Relaxed structures: Y2CBr2

Sheets with different numbers of (0001) layers were taken from layered Y2CBr2, stacked as in the bulk. Each sheet stands free in vacuum, and its atoms and in-plane lattice relaxed.

Y2CBr2 (R-3m), relaxed in HSE06+D3 (VASP):
{"group": "R-3m", "cell": {"a": 3.741, "c": 29.625}, "sites": [["Br", "6c", 0, 0, 0.224], ["C", "3a", 0, 0, 0], ["Y", "6c", 0, 0, 0.378]]}

Y2CBr2 (R-3m), relaxed in r2SCAN+D3(BJ)-ATM (our DFT code):
{"group": "R-3m", "cell": {"a": 3.753, "c": 29.281}, "sites": [["Br", "6c", 0, 0, 0.2224], ["C", "3a", 0, 0, 0], ["Y", "6c", 0, 0, 0.3788]]}

A sheet of Y2CBr2 (R-3m), 1 layer, relaxed in HSE06+D3 (VASP):
5
Lattice="3.7421 0 0 -1.871 3.2407 0 0 0 19.5697" pbc="T T F"
Br 0 2.16 6.541
Y 1.871 1.08 8.46
C 0 0 9.785
Y 0 2.16 11.109
Br 1.871 1.08 13.028

A sheet of Y2CBr2 (R-3m), 1 layer, relaxed in rVV10 (our DFT code):
5
Lattice="3.7759 0 0 -1.888 3.2701 0 0 0 19.5697" pbc="T T F"
Br 0 2.18 6.497
Y 1.888 1.09 8.445
C 0 0 9.785
Y 0 2.18 11.125
Br 1.888 1.09 13.073

A sheet of Y2CBr2 (R-3m), 1 layer, relaxed in r2SCAN+D3(BJ) (our DFT code):
5
Lattice="3.7514 0 0 -1.8757 3.2488 0 0 0 19.5697" pbc="T T F"
Br 0 2.166 6.532
Y 1.876 1.083 8.453
C 0 0 9.785
Y 0 2.166 11.116
Br 1.876 1.083 13.038

A sheet of Y2CBr2 (R-3m), 1 layer, relaxed in r2SCAN+D3(BJ)-ATM (our DFT code):
5
Lattice="3.7535 0 0 -1.8767 3.2506 0 0 0 19.5697" pbc="T T F"
Br 0 2.167 6.533
Y 1.877 1.084 8.454
C 0 0 9.785
Y 0 2.167 11.116
Br 1.877 1.084 13.037

A sheet of Y2CBr2 (R-3m), 2 layers, relaxed in HSE06+D3 (VASP):
10
Lattice="3.7415 0 0 -1.8708 3.2402 0 0 0 29.2689" pbc="T T F"
Br 0 2.16 6.439
Y 1.871 1.08 8.358
C 0 0 9.683
Y 0 2.16 11.007
Br 1.871 1.08 12.922
Br 0 0 16.347
Y 0 2.16 18.262
C 1.871 1.08 19.586
Y 0 0 20.911
Br 0 2.16 22.829

A sheet of Y2CBr2 (R-3m), 2 layers, relaxed in rVV10 (our DFT code):
10
Lattice="3.7763 0 0 -1.8882 3.2704 0 0 0 29.2689" pbc="T T F"
Br 0 2.18 6.495
Y 1.888 1.09 8.443
C 0 0 9.783
Y 0 2.18 11.122
Br 1.888 1.09 13.068
Br 0 0 16.201
Y 0 2.18 18.147
C 1.888 1.09 19.486
Y 0 0 20.826
Br 0 2.18 22.774

A sheet of Y2CBr2 (R-3m), 2 layers, relaxed in r2SCAN+D3(BJ) (our DFT code):
10
Lattice="3.7505 0 0 -1.8753 3.248 0 0 0 29.2689" pbc="T T F"
Br 0 2.165 6.527
Y 1.875 1.083 8.449
C 0 0 9.78
Y 0 2.165 11.111
Br 1.875 1.083 13.028
Br 0 0 16.241
Y 0 2.165 18.158
C 1.875 1.083 19.489
Y 0 0 20.82
Br 0 2.165 22.742

A sheet of Y2CBr2 (R-3m), 2 layers, relaxed in r2SCAN+D3(BJ)-ATM (our DFT code):
10
Lattice="3.7533 0 0 -1.8767 3.2505 0 0 0 29.2689" pbc="T T F"
Br 0 2.167 6.5
Y 1.877 1.083 8.421
C 0 0 9.752
Y 0 2.167 11.083
Br 1.877 1.083 13.002
Br 0 0 16.267
Y 0 2.167 18.186
C 1.877 1.083 19.517
Y 0 0 20.848
Br 0 2.167 22.769

A sheet of Y2CBr2 (R-3m), 3 layers, relaxed in HSE06+D3 (VASP):
15
Lattice="3.7409 0 0 -1.8704 3.2397 0 0 0 38.9681" pbc="T T F"
Br 0 2.16 6.381
Y 1.87 1.08 8.3
C 0 0 9.624
Y 0 2.16 10.947
Br 1.87 1.08 12.861
Br 0 0 16.248
Y 0 2.16 18.161
C 1.87 1.08 19.484
Y 0 0 20.807
Br 0 2.16 22.72
Br 1.87 1.08 26.107
Y 0 0 28.021
C 0 2.16 29.344
Y 1.87 1.08 30.669
Br 0 0 32.587

A sheet of Y2CBr2 (R-3m), 3 layers, relaxed in rVV10 (our DFT code):
15
Lattice="3.7766 0 0 -1.8883 3.2706 0 0 0 38.9681" pbc="T T F"
Br 0 2.18 6.498
Y 1.888 1.09 8.445
C 0 0 9.785
Y 0 2.18 11.125
Br 1.888 1.09 13.07
Br 0 0 16.2
Y 0 2.18 18.145
C 1.888 1.09 19.484
Y 0 0 20.824
Br 0 2.18 22.768
Br 1.888 1.09 25.898
Y 0 0 27.843
C 0 2.18 29.183
Y 1.888 1.09 30.523
Br 0 0 32.47

A sheet of Y2CBr2 (R-3m), 3 layers, relaxed in r2SCAN+D3(BJ) (our DFT code):
15
Lattice="3.7503 0 0 -1.8751 3.2478 0 0 0 38.9681" pbc="T T F"
Br 0 2.165 6.529
Y 1.875 1.083 8.451
C 0 0 9.782
Y 0 2.165 11.113
Br 1.875 1.083 13.03
Br 0 0 16.237
Y 0 2.165 18.154
C 1.875 1.083 19.484
Y 0 0 20.814
Br 0 2.165 22.731
Br 1.875 1.083 25.938
Y 0 0 27.855
C 0 2.165 29.186
Y 1.875 1.083 30.517
Br 0 0 32.439

A sheet of Y2CBr2 (R-3m), 3 layers, relaxed in r2SCAN+D3(BJ)-ATM (our DFT code):
15
Lattice="3.7533 0 0 -1.8767 3.2505 0 0 0 38.9681" pbc="T T F"
Br 0 2.167 6.428
Y 1.877 1.083 8.35
C 0 0 9.682
Y 0 2.167 11.014
Br 1.877 1.083 12.935
Br 0 0 16.231
Y 0 2.167 18.152
C 1.877 1.083 19.484
Y 0 0 20.816
Br 0 2.167 22.738
Br 1.877 1.083 26.033
Y 0 0 27.954
C 0 2.167 29.287
Y 1.877 1.083 30.618
Br 0 0 32.54
